Relaxed structures from a DFT study of interstitial H in amorphous In-Ga-Zn oxide (In:Ga:Zn = 3:1:1)

They can include metastable forms and reference structures, such as a clean host or a free molecule. Learned potentials proposed many of the starting structures, and made any amorphous part.

A periodic cell (Ga14HIn42O98Zn14, charge +1), relaxed in HSE06:
169
Lattice="12.9117 0 0 0 12.9117 0 0 0 12.9117" pbc="T T T"
O 7.888 2.873 0.03
O 0.654 3.437 0.005
O 2.452 5.466 0.075
O 10.62 3.089 0.171
O 10.094 7.957 0.195
O 12.313 5.969 0.26
O 2.155 8.289 0.467
In 12.106 1.748 0.565
O 9.014 5.655 0.734
O 4.872 8.946 0.705
O 10.899 12.772 0.657
In 6.09 11.285 0.822
O 7.994 12.483 0.76
Zn 8.624 9.129 0.918
In 3.698 6.942 1.099
O 3.863 11.527 1.051
O 0.799 0.549 1.175
O 12.07 9.577 1.25
In 3.909 0.75 1.413
In 7.015 1.567 1.456
In 0.888 5.192 1.492
Ga 7.259 6.236 1.511
In 12.747 11.605 1.462
In 10.871 6.473 1.599
O 3.019 2.702 1.73
In 9.253 3.746 1.662
Zn 0.853 8.631 1.869
O 5.468 6.493 2.122
O 5.748 0.188 2.283
O 9.369 10.305 2.283
In 9.546 12.497 2.328
O 7.681 7.892 2.399
O 8.929 1.748 2.514
O 5.893 3.197 2.549
O 10.892 4.625 2.578
O 0.35 6.962 2.719
O 7.865 4.983 2.838
O 2.946 5.779 2.792
In 5.607 8.596 2.787
O 1.117 10.425 2.837
Zn 2.997 11.061 2.776
O 6.388 10.528 2.866
In 4.063 4.032 3.023
O 12.213 1.85 3.118
In 1.462 1.977 3.095
Zn 11.018 9.66 3.055
O 2.827 0.143 3.176
O 11.427 11.798 3.188
O 0.904 4.104 3.308
O 10.365 7.458 3.34
O 3.7 9.297 3.281
Zn 8.105 10.254 3.752
Zn 6.204 12.284 3.941
Ga 6.751 4.083 4.015
In 11.864 3.775 4.15
In 8.507 7.241 4.242
O 8.25 12.213 4.213
In 1.534 6.143 4.317
Zn 9.168 2.168 4.388
O 3.257 2.679 4.471
In 12.129 0.219 4.612
O 11.887 9.044 4.716
Ga 11.486 7.278 4.839
O 7.312 2.537 4.884
O 5.151 4.703 4.928
In 0.731 10.06 4.877
O 1.077 1.024 5.121
O 5.625 8.274 5.12
In 3.201 0.574 5.215
O 12.455 5.776 5.183
O 10.007 3.689 5.288
O 7.615 5.758 5.335
In 3.717 9.076 5.312
O 8.313 9.109 5.288
O 1.841 8.053 5.379
O 5.022 12.544 5.397
O 10.356 0.955 5.459
O 2.541 10.827 5.628
Zn 5.795 6.38 5.76
O 12.64 11.561 5.941
O 12.462 3.087 6.121
O 10.057 7.201 6.082
In 9.113 12.369 6.11
In 3.634 3.715 6.237
O 2.311 5.42 6.215
Ga 7.086 2.203 6.639
In 9.122 5.1 6.638
Zn 6.706 9.238 6.615
Ga 0.859 2.028 6.784
Zn 10.587 2.499 6.949
Ga 9.629 8.89 6.865
O 10 10.76 6.923
O 2.707 1.868 6.991
O 7.615 0.43 7.175
O 5.373 1.88 7.216
In 12.782 4.972 7.16
In 2.118 7.258 7.393
In 5.465 12.533 7.427
Ga 2.505 10.666 7.5
O 8.046 3.419 7.553
O 5.725 6.924 7.609
O 3.404 9.013 7.553
O 10.852 4.455 7.82
O 0.147 6.929 7.825
O 5.993 10.571 7.805
In 11.944 10.973 7.786
O 3.4 12.181 7.914
O 8.164 8.881 7.991
O 0.307 0.96 8.204
O 4.354 4.157 8.172
O 1.029 3.654 8.277
O 0.952 10.217 8.349
O 10.094 1.19 8.359
O 10.944 8.972 8.507
H 1.864 4.021 8.579
O 8.693 5.792 8.584
Ga 4.734 5.849 8.736
In 2.254 0.727 8.866
Ga 5.047 2.571 8.907
In 7.3 7.329 9.076
O 3.225 6.795 9.165
In 8.136 0.712 9.292
Zn 7.469 4.254 9.274
Ga 10.174 4.742 9.508
Zn 3.996 8.658 9.484
O 6.014 12.855 9.515
In 12.176 7.481 9.613
In 11.674 1.032 9.74
O 11.89 11.75 9.69
O 3.74 1.77 9.861
O 6.648 2.538 9.869
O 6.144 5.631 9.91
In 9.52 9.751 9.858
In 6.355 10.776 9.931
O 8.36 11.512 10.092
O 5.825 8.738 10.242
O 11.186 3.316 10.419
O 0.682 6.099 10.535
In 0.761 10.633 10.465
O 2.135 12.36 10.504
O 10.866 6.124 10.552
O 8.55 8.054 10.574
O 2.562 9.229 10.746
O 8.802 4.374 10.815
O 9.329 1.108 11.017
In 4.439 0.225 11.129
O 12.527 8.907 11.102
In 2.185 7.123 11.437
O 12.746 1.034 11.522
In 12.404 4.663 11.56
O 4.987 11.172 11.574
Ga 9.449 2.847 11.69
Zn 5.416 5.562 11.735
Zn 6.228 2.71 11.825
In 9.061 6.493 11.768
O 10.202 10.38 11.762
O 4.29 7.118 11.884
O 4.688 3.848 11.98
Ga 1.351 0.152 12.149
In 9.381 12.219 12.114
Ga 5.971 8.378 12.168
O 2.909 1.15 12.427
Ga 11.364 9.171 12.511
In 2.793 3.33 12.619
O 6.894 6.729 12.57
In 3.196 10.062 12.613
O 1.113 11.197 12.577
O 5.577 1.064 12.721
O 7.2 9.758 12.703

A periodic cell (Ga14HIn42O98Zn14, charge +1), relaxed in r2SCAN:
169
Lattice="12.9117 0 0 0 12.9117 0 0 0 12.9117" pbc="T T T"
O 2.443 5.433 0.043
O 7.848 2.875 0.075
O 0.64 3.403 0.067
O 10.621 3.081 0.152
O 10.09 7.997 0.226
O 12.312 5.993 0.251
O 2.144 8.251 0.478
In 12.111 1.73 0.625
O 10.896 12.739 0.687
O 9.014 5.641 0.814
O 4.91 8.822 0.824
O 8.002 12.468 0.79
In 6.095 11.289 0.873
Zn 8.548 9.019 1.032
In 3.688 6.899 1.129
O 0.822 0.511 1.194
O 3.846 11.464 1.208
O 12.05 9.574 1.251
In 3.911 0.728 1.486
In 7.022 1.527 1.5
In 0.886 5.185 1.493
Ga 7.164 6.05 1.489
In 12.769 11.577 1.478
In 9.278 3.728 1.717
In 10.925 6.505 1.666
O 3.056 2.735 1.753
Zn 0.844 8.6 1.864
O 5.348 5.908 1.953
O 5.766 0.118 2.315
O 9.298 10.248 2.339
O 7.452 7.751 2.382
In 9.542 12.454 2.373
O 8.972 1.713 2.538
O 5.938 3.034 2.562
O 10.94 4.598 2.556
O 0.164 6.976 2.704
O 2.794 5.817 2.811
In 4.168 4.15 2.921
O 7.88 4.921 2.922
In 5.557 8.672 2.877
O 1.102 10.39 2.851
O 6.43 10.538 2.929
Zn 10.984 9.648 3.043
Zn 2.984 11.054 2.967
O 12.249 1.784 3.154
In 1.527 2.016 3.165
O 11.416 11.727 3.206
O 2.87 0.174 3.281
O 0.829 4.094 3.33
O 10.175 7.474 3.348
O 3.593 9.18 3.305
Zn 8.11 10.239 3.887
Ga 6.755 3.936 4.032
Zn 6.237 12.278 3.993
In 11.799 3.696 4.162
In 8.319 7.146 4.237
In 1.337 6.061 4.336
O 8.289 12.203 4.276
Zn 9.155 2.075 4.427
O 3.217 2.765 4.507
In 12.167 0.119 4.621
O 11.769 9.046 4.739
O 5.179 4.616 4.797
Ga 11.304 7.295 4.831
O 7.3 2.391 4.926
In 0.704 9.921 4.878
O 5.624 8.214 5.034
O 12.197 5.75 5.092
O 1.118 0.933 5.166
In 3.34 0.745 5.317
O 9.955 3.628 5.314
O 7.527 5.687 5.425
O 1.686 7.907 5.407
In 3.636 8.776 5.35
O 8.202 9.029 5.366
O 5.068 12.531 5.431
O 10.417 0.92 5.484
O 2.552 10.637 5.539
Zn 5.683 6.338 5.75
O 12.703 11.493 5.993
O 12.42 3.059 6.205
In 3.529 3.993 6.237
O 9.985 7.176 6.167
In 9.145 12.381 6.201
O 1.654 5.066 6.302
O 3.913 6.202 6.616
Ga 0.821 1.935 6.695
Ga 7.02 2.136 6.689
In 9.055 5.066 6.677
Ga 9.515 8.887 6.817
Zn 6.539 9.037 6.81
O 10.023 10.713 6.925
Zn 10.552 2.454 6.969
In 12.602 5.048 7.043
O 2.607 2.113 7.099
O 7.6 0.364 7.252
O 5.334 1.73 7.292
In 2.144 7.061 7.436
Ga 2.519 10.661 7.399
In 5.461 12.439 7.479
O 7.992 3.368 7.589
O 6.031 7.238 7.639
O 3.362 8.992 7.569
O 3.285 12.302 7.67
O 10.81 4.397 7.834
In 11.968 10.786 7.785
O 0.113 6.917 7.854
O 5.884 10.472 7.948
O 4.551 4.152 8.109
O 8.239 8.979 8.143
O 0.308 1.207 8.333
O 10.073 1.146 8.368
Ga 4.777 5.979 8.421
O 1.01 10.282 8.39
O 11.031 8.986 8.602
O 8.728 5.76 8.652
In 2.277 0.786 8.87
Ga 5.035 2.586 8.924
In 7.375 7.324 9.212
Zn 7.419 4.244 9.294
O 3.297 6.802 9.268
In 8.086 0.739 9.351
Zn 4.082 8.664 9.426
Ga 10.174 4.728 9.543
O 5.949 12.791 9.594
In 12.202 7.455 9.674
O 11.968 11.796 9.712
In 11.631 1.237 9.801
O 6.107 5.645 9.794
In 9.449 9.719 9.814
O 3.741 1.803 9.923
O 6.666 2.479 9.91
In 6.344 10.748 10.068
O 8.352 11.538 10.191
O 11.326 3.347 10.335
O 5.857 8.718 10.333
H 11.409 11.368 10.406
O 0.713 6.027 10.507
In 1.015 10.517 10.5
O 2.208 12.368 10.494
O 10.87 6.099 10.608
O 8.604 8.061 10.7
O 8.817 4.311 10.835
O 2.701 9.21 10.788
O 9.387 1.111 11.037
In 4.416 0.206 11.173
O 12.64 8.88 11.153
In 2.29 7.041 11.352
O 12.74 1.004 11.557
In 12.418 4.649 11.602
Zn 5.384 5.534 11.601
O 10.457 10.505 11.565
O 4.988 11.152 11.732
Ga 9.333 2.809 11.79
In 9.091 6.454 11.847
Zn 6.19 2.676 11.858
O 4.683 3.824 11.935
O 4.338 7.099 11.945
In 9.361 12.19 12.146
Ga 1.357 0.132 12.168
Ga 5.986 8.304 12.228
O 2.911 1.121 12.483
O 6.917 6.65 12.545
Ga 11.386 9.169 12.491
In 2.8 3.307 12.623
O 1.163 11.173 12.579
In 3.23 10.008 12.745
O 5.582 1.032 12.764
O 7.206 9.722 12.758

A periodic cell (Ga14HIn42O98Zn14, charge +1), relaxed in HSE06:
169
Lattice="12.9117 0 0 0 12.9117 0 0 0 12.9117" pbc="T T T"
O 0.635 3.41 0.02
O 7.793 2.893 0.088
O 10.571 3.032 0.145
O 2.425 5.437 0.061
O 10.099 7.996 0.243
O 12.27 5.95 0.263
In 12.102 1.728 0.514
O 2.162 8.255 0.486
O 10.887 12.739 0.663
O 9.012 5.634 0.826
O 4.903 8.778 0.85
O 8.008 12.46 0.781
In 6.1 11.291 0.873
In 3.693 6.878 1.129
Zn 8.544 8.997 1.065
O 0.776 0.539 1.169
O 12.057 9.606 1.235
O 3.851 11.465 1.188
In 3.924 0.749 1.475
In 7.018 1.51 1.486
In 0.869 5.193 1.483
Ga 7.147 6.01 1.503
In 12.764 11.602 1.472
O 3.028 2.74 1.748
In 9.282 3.712 1.723
In 10.908 6.482 1.682
O 5.323 5.795 1.87
Zn 0.841 8.616 1.853
O 5.767 0.095 2.286
O 7.407 7.707 2.423
O 9.304 10.25 2.352
In 9.547 12.461 2.352
O 8.957 1.699 2.534
O 5.847 2.923 2.574
O 10.923 4.582 2.571
O 0.173 6.973 2.676
O 2.813 5.839 2.834
In 4.142 4.152 2.915
O 7.827 4.806 2.881
In 5.547 8.708 2.894
O 1.09 10.415 2.853
O 6.432 10.547 2.933
Zn 2.972 11.079 2.939
Zn 11.01 9.683 3.025
O 2.866 0.21 3.25
O 12.27 1.792 3.239
In 1.507 2.031 3.157
O 11.415 11.769 3.193
O 0.82 4.115 3.305
O 3.606 9.234 3.332
O 10.159 7.455 3.355
Zn 8.11 10.268 3.889
Ga 6.708 3.831 3.981
Zn 6.228 12.302 3.991
In 11.809 3.706 4.172
In 1.335 6.075 4.32
In 8.318 7.222 4.276
O 8.287 12.218 4.274
Zn 9.172 2.063 4.429
O 3.187 2.799 4.501
In 12.17 0.124 4.642
O 11.811 9.039 4.68
O 5.2 4.589 4.785
Ga 11.299 7.311 4.827
O 7.312 2.355 4.93
In 0.714 9.938 4.879
O 5.597 8.208 5.035
O 12.203 5.771 5.085
O 1.137 0.91 5.18
In 3.347 0.792 5.272
O 9.97 3.619 5.319
O 7.565 5.751 5.424
O 1.705 7.9 5.405
In 3.628 8.795 5.355
O 8.189 9.073 5.388
O 5.048 12.569 5.431
O 10.416 0.901 5.51
O 2.535 10.628 5.58
Zn 5.698 6.322 5.741
O 12.674 11.476 5.991
O 12.45 3.073 6.221
In 3.53 4.003 6.238
O 10.001 7.228 6.171
In 9.136 12.365 6.186
O 1.658 5.079 6.285
O 3.935 6.167 6.625
Ga 0.852 1.941 6.685
Ga 7.039 2.125 6.696
In 9.047 5.064 6.672
Ga 9.509 8.908 6.842
Zn 6.529 9.024 6.833
O 10.024 10.723 6.93
Zn 10.563 2.471 6.97
In 12.609 5.069 7.027
O 2.642 2.092 7.076
O 7.63 0.36 7.266
O 5.365 1.716 7.306
In 2.168 7.043 7.425
Ga 2.52 10.639 7.433
In 5.452 12.445 7.48
O 7.983 3.386 7.569
O 3.362 8.972 7.577
O 6.033 7.232 7.658
O 3.313 12.249 7.746
O 10.815 4.44 7.812
In 11.967 10.79 7.798
O 0.149 6.902 7.88
O 5.899 10.492 7.94
O 4.548 4.132 8.111
O 8.242 8.969 8.168
O 0.352 1.218 8.327
O 10.083 1.215 8.416
Ga 4.786 5.957 8.427
O 1.002 10.289 8.416
O 11.027 9.003 8.617
O 8.733 5.749 8.651
In 2.298 0.765 8.862
Ga 5.044 2.574 8.925
In 7.384 7.303 9.217
Zn 7.441 4.237 9.297
O 3.307 6.786 9.262
In 8.084 0.723 9.359
Zn 4.09 8.634 9.443
Ga 10.205 4.736 9.537
O 5.96 12.787 9.595
In 12.21 7.479 9.669
O 11.955 11.818 9.69
In 11.675 1.287 9.766
O 6.116 5.633 9.796
In 9.438 9.698 9.836
O 3.756 1.767 9.91
O 6.669 2.481 9.911
In 6.338 10.749 10.051
O 8.343 11.515 10.195
O 11.426 3.395 10.284
O 5.866 8.727 10.352
H 11.401 11.393 10.378
O 0.725 6.091 10.533
In 1.025 10.517 10.517
O 2.209 12.367 10.5
O 10.877 6.123 10.596
O 8.602 8.034 10.709
O 8.858 4.298 10.828
O 2.708 9.214 10.807
O 9.319 1.108 11.058
O 12.626 8.903 11.148
In 4.415 0.19 11.174
In 2.307 7.059 11.367
O 12.753 0.994 11.513
In 12.454 4.689 11.57
Zn 5.384 5.532 11.604
O 10.435 10.501 11.567
O 5.005 11.152 11.732
Ga 9.252 2.792 11.813
Zn 6.14 2.673 11.851
O 4.636 3.826 11.898
In 9.11 6.45 11.865
O 4.337 7.097 11.947
In 9.355 12.189 12.135
Ga 1.367 0.13 12.158
Ga 5.997 8.293 12.245
O 2.91 1.121 12.485
Ga 11.376 9.181 12.491
In 2.784 3.311 12.63
O 6.923 6.641 12.559
O 1.165 11.185 12.582
O 5.567 1.028 12.76
O 7.191 9.703 12.81
In 3.249 9.996 12.753

A periodic cell (Ga14HIn42O98Zn14, charge -1), relaxed in r2SCAN:
169
Lattice="12.9117 0 0 0 12.9117 0 0 0 12.9117" pbc="T T T"
O 7.902 2.846 0.006
O 2.437 5.469 0.021
O 10.63 3.094 0.179
O 12.236 5.945 0.247
O 10.07 7.947 0.307
O 2.112 8.292 0.476
In 12.118 1.758 0.63
O 10.902 12.775 0.701
O 8.976 5.634 0.817
O 4.865 8.846 0.833
O 8.002 12.467 0.772
In 6.065 11.299 0.858
Zn 8.554 9.06 1.011
In 3.665 6.936 1.118
O 0.822 0.532 1.194
O 3.809 11.507 1.155
O 12.037 9.569 1.292
In 7.031 1.52 1.429
In 3.918 0.793 1.466
In 0.866 5.202 1.451
Ga 7.157 6.051 1.51
In 12.739 11.592 1.475
O 3.008 2.783 1.718
In 9.255 3.707 1.683
In 10.897 6.487 1.717
O 5.321 5.897 1.912
Zn 0.831 8.623 1.889
O 5.761 0.119 2.267
O 7.442 7.744 2.417
O 9.281 10.238 2.385
In 9.521 12.452 2.369
O 8.94 1.698 2.523
O 5.83 2.958 2.518
O 10.875 4.597 2.597
O 0.144 6.973 2.68
O 2.768 5.863 2.794
In 4.12 4.19 2.897
O 7.81 4.809 2.863
In 5.551 8.7 2.869
O 1.095 10.425 2.855
O 6.417 10.568 2.929
Zn 2.975 11.102 2.931
O 12.227 1.821 3.122
In 1.499 2.052 3.147
Zn 10.971 9.625 3.089
O 2.884 0.213 3.249
O 11.393 11.732 3.201
O 0.794 4.124 3.287
O 3.603 9.261 3.321
O 10.195 7.47 3.425
Zn 8.08 10.296 3.925
Ga 6.685 3.854 3.959
Zn 6.22 12.335 3.977
In 11.781 3.759 4.208
In 1.29 6.085 4.331
In 8.324 7.305 4.321
O 8.26 12.251 4.281
Zn 9.128 2.101 4.4
O 3.203 2.802 4.479
In 12.144 0.165 4.586
O 5.18 4.622 4.776
O 11.805 9.027 4.759
O 7.25 2.354 4.899
Ga 11.316 7.281 4.947
In 0.71 9.96 4.897
O 5.627 8.234 5.006
O 1.116 0.96 5.117
O 12.202 5.733 5.223
In 3.317 0.787 5.291
O 9.899 3.637 5.301
O 10.393 0.948 5.444
O 7.542 5.766 5.387
O 1.711 7.957 5.375
In 3.654 8.842 5.362
O 5.042 12.572 5.417
O 8.186 9.143 5.45
O 2.55 10.692 5.571
Zn 5.706 6.361 5.736
O 12.694 11.551 5.948
O 12.38 3.012 6.151
In 3.527 4.024 6.226
O 1.714 5.111 6.186
O 9.932 7.254 6.206
In 9.122 12.449 6.22
In 9.05 5.108 6.647
O 3.951 6.263 6.622
Ga 0.787 1.921 6.684
Ga 6.978 2.175 6.675
Zn 6.582 9.093 6.831
Ga 9.573 8.96 6.948
O 10.041 10.793 6.881
Zn 10.535 2.492 6.958
O 2.581 2.108 7.069
O 7.545 0.406 7.243
O 5.288 1.775 7.277
In 12.787 4.881 7.302
In 2.136 7.096 7.397
Ga 2.494 10.688 7.434
O 7.913 3.442 7.55
In 5.426 12.481 7.474
O 6.073 7.3 7.633
O 3.357 9.028 7.574
O 3.283 12.312 7.734
O 10.745 4.4 7.803
O 0.113 6.958 7.804
In 11.954 10.977 7.792
O 5.863 10.519 7.936
O 4.536 4.206 8.109
O 8.245 9.109 8.225
O 0.261 1.069 8.255
O 10.022 1.126 8.304
Ga 4.782 6.053 8.408
O 0.967 10.301 8.375
O 10.995 9.022 8.521
O 8.69 5.811 8.624
H 0.62 3.969 8.656
In 2.233 0.817 8.872
Ga 5.007 2.631 8.914
In 7.399 7.407 9.228
In 8.063 0.755 9.346
Zn 7.377 4.309 9.268
O 3.283 6.85 9.256
Ga 10.112 4.759 9.498
Zn 4.027 8.723 9.454
In 12.177 7.494 9.607
O 5.943 12.821 9.587
O 11.824 11.758 9.716
In 11.584 1.045 9.773
O 6.092 5.719 9.789
O 3.718 1.829 9.907
O 6.649 2.521 9.876
In 9.58 9.824 9.896
In 6.372 10.769 10.04
O 8.355 11.584 10.19
O 5.834 8.757 10.337
O 11.126 3.293 10.407
O 0.676 6.127 10.535
In 0.767 10.634 10.48
O 2.155 12.399 10.501
O 10.868 6.101 10.556
O 8.673 8.094 10.702
O 8.755 4.393 10.836
O 2.586 9.279 10.765
O 9.396 1.129 11.002
O 12.496 8.917 11.132
In 4.402 0.227 11.152
In 2.263 7.113 11.338
O 12.726 1.033 11.545
In 12.393 4.668 11.526
Zn 5.375 5.58 11.597
Ga 9.467 2.874 11.684
O 4.978 11.173 11.7
Zn 6.231 2.728 11.833
O 10.205 10.39 11.835
O 4.691 3.854 11.9
In 9.08 6.464 11.852
O 4.312 7.147 11.929
In 9.402 12.247 12.132
Ga 1.339 0.166 12.168
Ga 5.952 8.333 12.237
O 2.904 1.151 12.467
In 2.797 3.344 12.575
O 6.893 6.686 12.553
Ga 11.336 9.139 12.554
O 1.097 11.203 12.577
O 5.571 1.076 12.725
In 3.154 10.066 12.69
O 7.165 9.725 12.783
O 0.643 3.431 12.896

A periodic cell (Ga14HIn42O98Zn14, charge -1), relaxed in HSE06:
169
Lattice="12.9117 0 0 0 12.9117 0 0 0 12.9117" pbc="T T T"
O 7.888 2.853 0.01
O 2.422 5.475 0.038
O 10.601 3.052 0.198
O 12.196 5.895 0.262
O 10.078 7.947 0.313
In 12.12 1.756 0.542
O 2.126 8.298 0.481
O 10.899 12.769 0.677
O 8.966 5.635 0.832
O 8.011 12.463 0.762
O 4.858 8.806 0.855
In 6.069 11.305 0.855
Zn 8.553 9.046 1.034
In 3.665 6.922 1.117
O 3.815 11.509 1.137
O 0.787 0.552 1.175
O 12.041 9.599 1.27
In 7.036 1.51 1.411
In 0.854 5.211 1.439
In 3.935 0.816 1.46
Ga 7.134 6.029 1.522
In 12.734 11.614 1.467
O 2.991 2.79 1.716
In 9.246 3.698 1.686
In 10.878 6.466 1.727
O 5.296 5.817 1.85
Zn 0.825 8.638 1.876
O 5.767 0.108 2.243
O 9.287 10.244 2.39
In 9.527 12.46 2.35
O 8.928 1.688 2.526
O 5.776 2.887 2.521
O 7.4 7.713 2.454
O 10.836 4.591 2.627
O 0.15 6.971 2.654
O 7.765 4.745 2.842
O 2.784 5.881 2.812
In 4.106 4.195 2.889
In 5.541 8.734 2.883
O 1.082 10.447 2.856
O 6.419 10.577 2.927
Zn 2.961 11.128 2.904
In 1.486 2.069 3.144
Zn 10.992 9.654 3.068
O 2.882 0.248 3.222
O 12.249 1.829 3.191
O 11.394 11.773 3.189
O 0.782 4.143 3.258
O 3.614 9.313 3.338
O 10.184 7.46 3.423
Ga 6.648 3.781 3.929
Zn 8.081 10.308 3.92
Zn 6.216 12.353 3.971
In 11.789 3.768 4.215
In 1.288 6.095 4.316
In 8.33 7.329 4.335
O 8.259 12.252 4.279
Zn 9.142 2.094 4.408
O 3.179 2.831 4.473
In 12.147 0.174 4.605
O 11.837 9.021 4.707
O 5.189 4.603 4.761
O 7.261 2.336 4.907
Ga 11.315 7.292 4.933
In 0.709 9.98 4.895
O 5.59 8.234 5.01
O 1.132 0.943 5.133
O 12.21 5.751 5.21
In 3.326 0.828 5.252
O 9.915 3.629 5.316
O 7.567 5.808 5.404
O 1.723 7.955 5.369
In 3.636 8.863 5.357
O 5.028 12.604 5.414
O 10.39 0.93 5.467
O 8.173 9.152 5.451
O 2.526 10.685 5.602
Zn 5.708 6.354 5.726
O 12.657 11.536 5.952
O 12.404 3.024 6.156
In 3.524 4.039 6.223
O 1.714 5.122 6.168
O 9.951 7.285 6.204
In 9.119 12.424 6.199
In 9.047 5.097 6.649
O 3.96 6.227 6.63
Ga 0.818 1.937 6.679
Ga 7.003 2.162 6.684
Zn 6.566 9.076 6.842
O 10.033 10.788 6.895
O 2.617 2.095 7.049
Zn 10.553 2.501 6.968
Ga 9.559 8.963 6.955
O 7.581 0.398 7.252
O 5.324 1.756 7.288
In 12.792 4.899 7.294
In 2.152 7.089 7.384
O 7.918 3.444 7.545
Ga 2.494 10.668 7.459
In 5.423 12.485 7.47
O 3.361 9.014 7.574
O 6.058 7.294 7.651
O 10.755 4.427 7.805
O 0.143 6.962 7.829
In 11.949 10.954 7.805
O 3.307 12.267 7.792
O 5.888 10.538 7.925
O 4.541 4.183 8.102
O 8.241 9.077 8.235
O 0.307 1.117 8.267
O 10.044 1.167 8.348
Ga 4.778 6.029 8.412
O 0.963 10.292 8.389
O 10.983 9.032 8.549
H 0.631 4.003 8.65
O 8.687 5.802 8.62
In 2.258 0.798 8.864
Ga 5.018 2.616 8.911
O 3.283 6.838 9.248
In 7.389 7.381 9.229
Zn 7.388 4.299 9.271
In 8.074 0.74 9.35
Ga 10.123 4.775 9.502
Zn 4.028 8.697 9.467
In 12.188 7.511 9.61
O 5.956 12.821 9.585
In 11.623 1.048 9.749
O 11.877 11.787 9.696
O 6.088 5.705 9.79
O 3.733 1.801 9.895
O 6.653 2.518 9.875
In 9.536 9.784 9.906
In 6.359 10.776 10.026
O 8.347 11.562 10.188
O 11.134 3.319 10.43
O 5.835 8.77 10.353
O 10.871 6.126 10.548
In 0.773 10.645 10.485
O 2.165 12.402 10.505
O 0.676 6.164 10.566
O 8.643 8.062 10.711
O 8.769 4.403 10.843
O 2.592 9.281 10.781
O 9.362 1.126 11.017
O 12.495 8.934 11.13
In 4.41 0.224 11.155
In 2.27 7.128 11.349
O 12.743 1.029 11.515
In 12.406 4.691 11.506
Zn 5.368 5.579 11.601
Ga 9.458 2.873 11.684
O 4.995 11.183 11.701
Zn 6.215 2.731 11.829
O 10.194 10.386 11.811
O 4.665 3.852 11.888
In 9.081 6.457 11.868
O 4.304 7.145 11.928
In 9.4 12.241 12.121
Ga 1.356 0.166 12.16
Ga 5.954 8.325 12.251
O 2.911 1.155 12.473
Ga 11.328 9.149 12.546
In 2.79 3.351 12.584
O 6.888 6.681 12.568
O 1.104 11.216 12.576
O 5.567 1.08 12.722
In 3.159 10.064 12.693
O 7.148 9.711 12.829
O 0.645 3.437 12.851
